Relaxed structures from a DFT study of these cases:
- interstitial B in Rh (Fm-3m)
- a neutral Rh vacancy in Rh (Fm-3m)
- B trapped at a vacancy in Rh (Fm-3m)
- B migration by the interstitial mechanism in Rh (Fm-3m)

They can include metastable forms, forms that only their symmetry keeps from distorting, and reference structures, such as a clean host or a free molecule. Many lattices were held, and may come from another functional. Learned potentials proposed many of the starting structures, and made any amorphous part.

A supercell (1 B and 108 Rh atoms), relaxed in r2SCAN:
109
Lattice="0 -11.4166 0 -11.4166 0 0 0 0 -11.4166" pbc="T T T"
Rh -3.805 -3.806 -11.415
B -9.513 -9.516 -9.516
Rh -7.479 -9.514 -9.514
Rh -3.805 -9.514 -9.514
Rh -0.131 -9.515 -9.513
Rh -5.697 -7.594 -9.513
Rh -1.914 -7.595 -9.513
Rh -9.514 -7.481 -9.513
Rh -7.593 -5.697 -9.513
Rh -3.805 -5.707 -9.514
Rh -0.017 -5.697 -9.514
Rh -9.514 -3.806 -9.514
Rh -5.706 -3.806 -9.514
Rh -1.905 -3.806 -9.514
Rh -7.594 -1.915 -9.513
Rh -3.805 -1.906 -9.514
Rh -0.018 -1.915 -9.514
Rh -9.514 -0.133 -9.514
Rh -5.697 -0.018 -9.514
Rh -1.914 -0.019 -9.514
Rh -5.697 -9.514 -7.594
Rh -1.914 -9.514 -7.594
Rh -7.591 -7.592 -7.591
Rh -3.805 -7.608 -7.607
Rh -0.019 -7.591 -7.591
Rh -9.513 -5.697 -7.594
Rh -5.701 -5.702 -7.607
Rh -1.909 -5.702 -7.607
Rh -7.606 -3.806 -7.607
Rh -3.805 -3.806 -7.612
Rh -0.004 -3.806 -7.606
Rh -9.513 -1.915 -7.594
Rh -5.701 -1.909 -7.607
Rh -1.909 -1.91 -7.608
Rh -7.592 -0.019 -7.591
Rh -3.805 -0.005 -7.606
Rh -0.02 -0.021 -7.591
Rh -9.514 -9.514 -7.48
Rh -7.594 -9.514 -5.696
Rh -3.805 -9.514 -5.706
Rh -0.018 -9.515 -5.696
Rh -9.513 -7.594 -5.696
Rh -5.701 -7.608 -5.702
Rh -1.909 -7.608 -5.702
Rh -7.607 -5.702 -5.701
Rh -3.805 -5.706 -5.705
Rh -0.003 -5.703 -5.702
Rh -9.514 -3.806 -5.706
Rh -5.705 -3.806 -5.705
Rh -1.905 -3.806 -5.705
Rh -7.607 -1.909 -5.702
Rh -3.805 -1.905 -5.705
Rh -0.003 -1.91 -5.702
Rh -9.514 -0.018 -5.696
Rh -5.702 -0.004 -5.702
Rh -1.909 -0.004 -5.702
Rh -3.806 -11.415 -3.806
Rh -9.513 -9.514 -3.805
Rh -5.706 -9.514 -3.806
Rh -1.905 -9.514 -3.805
Rh -7.607 -7.607 -3.805
Rh -3.805 -7.613 -3.805
Rh -0.004 -7.607 -3.805
Rh -9.514 -5.707 -3.806
Rh -5.705 -5.706 -3.805
Rh -1.904 -5.706 -3.806
Rh -11.414 -3.806 -3.806
Rh -7.612 -3.805 -3.805
Rh -3.805 -3.806 -3.805
Rh -9.513 -1.906 -3.805
Rh -5.705 -1.905 -3.806
Rh -1.906 -1.907 -3.805
Rh -7.606 -0.005 -3.805
Rh -0.005 -0.006 -3.805
Rh -7.593 -9.514 -1.915
Rh -3.805 -9.514 -1.905
Rh -0.018 -9.515 -1.914
Rh -9.514 -7.595 -1.915
Rh -5.702 -7.608 -1.909
Rh -1.909 -7.609 -1.909
Rh -7.607 -5.702 -1.909
Rh -3.806 -5.706 -1.905
Rh -0.003 -5.702 -1.909
Rh -9.513 -3.806 -1.905
Rh -5.705 -3.806 -1.905
Rh -1.906 -3.806 -1.906
Rh -7.607 -1.91 -1.909
Rh -3.805 -1.907 -1.906
Rh -0.004 -1.91 -1.909
Rh -9.514 -0.019 -1.914
Rh -5.701 -0.004 -1.909
Rh -1.909 -0.005 -1.909
Rh -9.514 -9.514 -0.131
Rh -5.697 -9.515 -0.017
Rh -1.914 -9.515 -0.018
Rh -7.591 -7.591 -0.02
Rh -3.805 -7.607 -0.004
Rh -0.02 -7.592 -0.02
Rh -9.514 -5.697 -0.017
Rh -5.702 -5.703 -0.003
Rh -1.909 -5.703 -0.003
Rh -7.606 -3.806 -0.004
Rh -0.005 -3.806 -0.005
Rh -9.514 -1.915 -0.018
Rh -5.701 -1.91 -0.003
Rh -1.909 -1.91 -0.004
Rh -7.591 -0.021 -0.02
Rh -3.805 -0.005 -0.005
Rh -0.02 -0.021 -0.02

A supercell (1 B and 107 Rh atoms), relaxed in r2SCAN:
108
Lattice="0 -11.4166 0 -11.4166 0 0 0 0 -11.4166" pbc="T T T"
Rh 0 -9.552 -9.475
Rh -7.616 -9.516 -9.514
Rh -3.801 -9.516 -9.514
Rh -9.506 -7.604 -9.505
Rh -5.708 -7.612 -9.514
Rh -1.911 -7.604 -9.506
Rh -7.609 -5.711 -9.511
Rh -3.808 -5.711 -9.511
Rh 0 -5.716 -9.517
Rh -9.513 -3.805 -9.512
Rh -5.709 -3.809 -9.509
Rh -1.904 -3.805 -9.512
Rh -7.613 -1.908 -9.513
Rh -3.805 -1.908 -9.513
Rh 0 -1.89 -9.541
Rh -9.531 -0.033 -9.531
Rh -5.709 -0.003 -9.514
Rh -1.887 -0.033 -9.53
Rh -9.514 -9.516 -7.616
Rh -5.709 -9.516 -7.613
Rh -1.903 -9.516 -7.616
Rh -7.61 -7.617 -7.61
Rh -3.807 -7.617 -7.61
Rh 0 -7.593 -7.598
Rh -9.511 -5.711 -7.609
Rh -5.708 -5.71 -7.609
Rh -1.906 -5.711 -7.609
Rh -7.613 -3.806 -7.613
Rh -3.804 -3.806 -7.613
Rh 0 -3.807 -7.617
Rh -9.513 -1.908 -7.612
Rh -5.709 -1.906 -7.608
Rh -1.904 -1.908 -7.612
Rh -7.613 -0.003 -7.612
Rh -3.804 -0.003 -7.613
Rh 0 -0.021 -7.615
Rh -5.708 -11.412 -5.708
Rh -7.613 -9.516 -5.709
Rh -3.804 -9.516 -5.708
Rh 0 -9.517 -5.708
Rh -9.514 -7.612 -5.709
Rh -5.709 -7.616 -5.708
Rh -1.903 -7.612 -5.708
Rh -7.609 -5.71 -5.709
Rh -3.808 -5.71 -5.708
Rh 0 -5.687 -5.708
Rh -9.51 -3.809 -5.708
Rh -5.709 -3.809 -5.708
Rh -1.908 -3.809 -5.709
Rh -7.608 -1.906 -5.708
Rh -3.809 -1.906 -5.708
Rh 0 -1.91 -5.708
Rh -9.514 -0.003 -5.708
Rh -1.903 -0.003 -5.708
Rh -9.514 -9.516 -3.801
Rh -5.709 -9.516 -3.804
Rh -1.903 -9.516 -3.801
Rh -7.61 -7.617 -3.807
Rh -3.807 -7.617 -3.807
Rh 0 -7.593 -3.819
Rh -9.511 -5.711 -3.808
Rh -5.709 -5.71 -3.808
Rh -1.906 -5.711 -3.808
Rh -7.613 -3.806 -3.804
Rh -3.804 -3.806 -3.804
Rh 0 -3.807 -3.8
Rh -9.513 -1.908 -3.804
Rh -5.709 -1.906 -3.809
Rh -1.904 -1.908 -3.804
Rh -7.613 -0.003 -3.804
Rh -3.804 -0.003 -3.804
Rh 0 -0.021 -3.802
Rh 0 -9.552 -1.942
Rh -7.616 -9.515 -1.903
Rh -3.801 -9.516 -1.903
Rh -9.506 -7.604 -1.911
Rh -5.708 -7.612 -1.903
Rh -1.911 -7.604 -1.911
Rh -7.609 -5.711 -1.905
Rh -3.808 -5.711 -1.906
Rh 0 -5.716 -1.9
Rh -9.513 -3.805 -1.904
Rh -5.709 -3.809 -1.907
Rh -1.904 -3.805 -1.904
Rh -7.613 -1.908 -1.904
Rh -3.805 -1.908 -1.904
Rh 0 -1.89 -1.875
Rh -9.531 -0.033 -1.886
Rh -5.709 -0.003 -1.903
Rh -1.886 -0.033 -1.887
B -11.414 -10.225 -0.001
Rh -9.475 -9.552 0
Rh -1.941 -9.552 0
Rh -5.708 -9.517 0
Rh -7.598 -7.593 0
Rh -3.819 -7.593 0
Rh 0 -7.61 0
Rh -9.517 -5.716 0
Rh -5.708 -5.687 0
Rh -1.9 -5.716 0
Rh -7.617 -3.807 0
Rh -3.8 -3.807 0
Rh 0 -3.799 0
Rh -9.542 -1.89 0
Rh -5.709 -1.91 0
Rh -1.876 -1.89 0
Rh -7.615 -0.021 0
Rh -3.803 -0.021 0
